Relaxed structures: Cd2AlBiO6

One point defect at a time was put into Cd2AlBiO6: Cd vacancy (site 1 of 2); Bi vacancy. The perfect cell has 40 atoms. Its lattice was held, and the atoms relaxed.

A neutral Cd vacancy (site 1 of 2) in Cd2AlBiO6 (R3), 40-atom cell, spin-polarized, relaxed in r2SCAN:
{"group": "R3", "cell": {"a": 10.714, "c": 14.992}, "sites": [["Al", "3a", 0, 0, 0.6885], ["Al", "9b", 0.1653, 0.3341, 0.0211], ["Bi", "3a", 0, 0, 0.0104], ["Bi", "9b", 0.0012, 0.5012, 0.9967], ["Cd", "3a", 0, 0, 0.4765], ["Cd", "9b", 0.1676, 0.3377, 0.5404], ["Cd", "9b", 0.1723, 0.3472, 0.8149], ["O", "9b", 0.0008, 0.3078, 0.4219], ["O", "9b", 0.0275, 0.1843, 0.9403], ["O", "9b", 0.029, 0.6879, 0.9352], ["O", "9b", 0.0311, 0.853, 0.085], ["O", "9b", 0.144, 0.6699, 0.0848], ["O", "9b", 0.145, 0.0077, 0.6036], ["O", "9b", 0.1547, 0.4638, 0.9385], ["O", "9b", 0.1644, 0.1459, 0.7517]]}

A neutral Cd vacancy (site 1 of 2) in Cd2AlBiO6 (R3), 40-atom cell, spin-polarized, relaxed in PBEsol:
{"group": "R3", "cell": {"a": 10.724, "c": 14.93}, "sites": [["Al", "3a", 0, 0, 0.6884], ["Al", "9b", 0.1652, 0.3342, 0.0213], ["Bi", "3a", 0, 0, 0.0103], ["Bi", "9b", 0.0019, 0.5009, 0.9961], ["Cd", "3a", 0, 0, 0.4755], ["Cd", "9b", 0.1676, 0.3376, 0.5405], ["Cd", "9b", 0.1721, 0.3465, 0.8146], ["O", "9b", 0.0005, 0.3087, 0.4228], ["O", "9b", 0.027, 0.1849, 0.9399], ["O", "9b", 0.0292, 0.6893, 0.9348], ["O", "9b", 0.0305, 0.8521, 0.0857], ["O", "9b", 0.1438, 0.6693, 0.0858], ["O", "9b", 0.1439, 0.0066, 0.6028], ["O", "9b", 0.1566, 0.4647, 0.9384], ["O", "9b", 0.1648, 0.1461, 0.7518]]}

A neutral Cd vacancy (site 1 of 2) in Cd2AlBiO6 (R3), 40-atom cell, spin-polarized, relaxed in r2SCAN+D3(BJ)-ATM:
{"group": "R3", "cell": {"a": 10.695, "c": 14.936}, "sites": [["Al", "3a", 0, 0, 0.6885], ["Al", "9b", 0.1654, 0.3343, 0.0212], ["Bi", "3a", 0, 0, 0.0107], ["Bi", "9b", 0.0015, 0.5013, 0.9963], ["Cd", "3a", 0, 0, 0.4762], ["Cd", "9b", 0.1677, 0.3378, 0.5402], ["Cd", "9b", 0.1722, 0.3469, 0.8148], ["O", "9b", 0.0007, 0.3078, 0.4219], ["O", "9b", 0.0275, 0.1842, 0.9403], ["O", "9b", 0.029, 0.6883, 0.9352], ["O", "9b", 0.0314, 0.8532, 0.0856], ["O", "9b", 0.1436, 0.6698, 0.0852], ["O", "9b", 0.145, 0.0077, 0.6033], ["O", "9b", 0.1557, 0.4647, 0.9384], ["O", "9b", 0.1645, 0.1459, 0.7517]]}

A neutral Bi vacancy in Cd2AlBiO6 (R3), 40-atom cell, spin-polarized, relaxed in r2SCAN:
{"group": "R3", "cell": {"a": 10.714, "c": 14.992}, "sites": [["Al", "3a", 0, 0, 0.6902], ["Al", "9b", 0.1663, 0.8293, 0.022], ["Bi", "9b", 0.1643, 0.3335, 0.3327], ["Cd", "3a", 0, 0, 0.1871], ["Cd", "3a", 0, 0, 0.4795], ["Cd", "9b", 0.0021, 0.4975, 0.4729], ["Cd", "9b", 0.1659, 0.826, 0.5443], ["O", "9b", 0.03, 0.683, 0.9374], ["O", "9b", 0.0321, 0.3627, 0.0881], ["O", "9b", 0.033, 0.8485, 0.0919], ["O", "9b", 0.0397, 0.2142, 0.9369], ["O", "9b", 0.1422, 0.6683, 0.0875], ["O", "9b", 0.1443, 0.0044, 0.6061], ["O", "9b", 0.1615, 0.4733, 0.9354], ["O", "9b", 0.1646, 0.1377, 0.7549]]}

A neutral Bi vacancy in Cd2AlBiO6 (R3), 40-atom cell, spin-polarized, relaxed in PBEsol:
{"group": "R3", "cell": {"a": 10.724, "c": 14.93}, "sites": [["Al", "3a", 0, 0, 0.6909], ["Al", "9b", 0.1625, 0.8281, 0.0232], ["Bi", "9b", 0.0006, 0.4959, 0.9994], ["Cd", "3a", 0, 0, 0.1778], ["Cd", "3a", 0, 0, 0.48], ["Cd", "9b", 0.0025, 0.5001, 0.4733], ["Cd", "9b", 0.1685, 0.8258, 0.5463], ["O", "9b", 0.0001, 0.8097, 0.422], ["O", "9b", 0.0275, 0.6821, 0.9386], ["O", "9b", 0.0281, 0.8435, 0.0913], ["O", "9b", 0.032, 0.3594, 0.088], ["O", "9b", 0.0444, 0.2228, 0.9336], ["O", "9b", 0.143, 0.0029, 0.6058], ["O", "9b", 0.1655, 0.1361, 0.7562], ["O", "9b", 0.1677, 0.4781, 0.9352]]}

A neutral Bi vacancy in Cd2AlBiO6 (R3), 40-atom cell, spin-polarized, relaxed in r2SCAN+D3(BJ)-ATM:
{"group": "R3", "cell": {"a": 10.695, "c": 14.936}, "sites": [["Al", "3a", 0, 0, 0.6901], ["Al", "9b", 0.1662, 0.8294, 0.022], ["Bi", "9b", 0.1642, 0.3334, 0.3326], ["Cd", "3a", 0, 0, 0.1872], ["Cd", "3a", 0, 0, 0.4793], ["Cd", "9b", 0.0023, 0.4975, 0.473], ["Cd", "9b", 0.1663, 0.8258, 0.5444], ["O", "9b", 0.0304, 0.6831, 0.9369], ["O", "9b", 0.0322, 0.3628, 0.0884], ["O", "9b", 0.0326, 0.8484, 0.0918], ["O", "9b", 0.0394, 0.2123, 0.9374], ["O", "9b", 0.142, 0.6683, 0.0876], ["O", "9b", 0.1442, 0.0041, 0.6059], ["O", "9b", 0.1615, 0.473, 0.9352], ["O", "9b", 0.1646, 0.1376, 0.755]]}
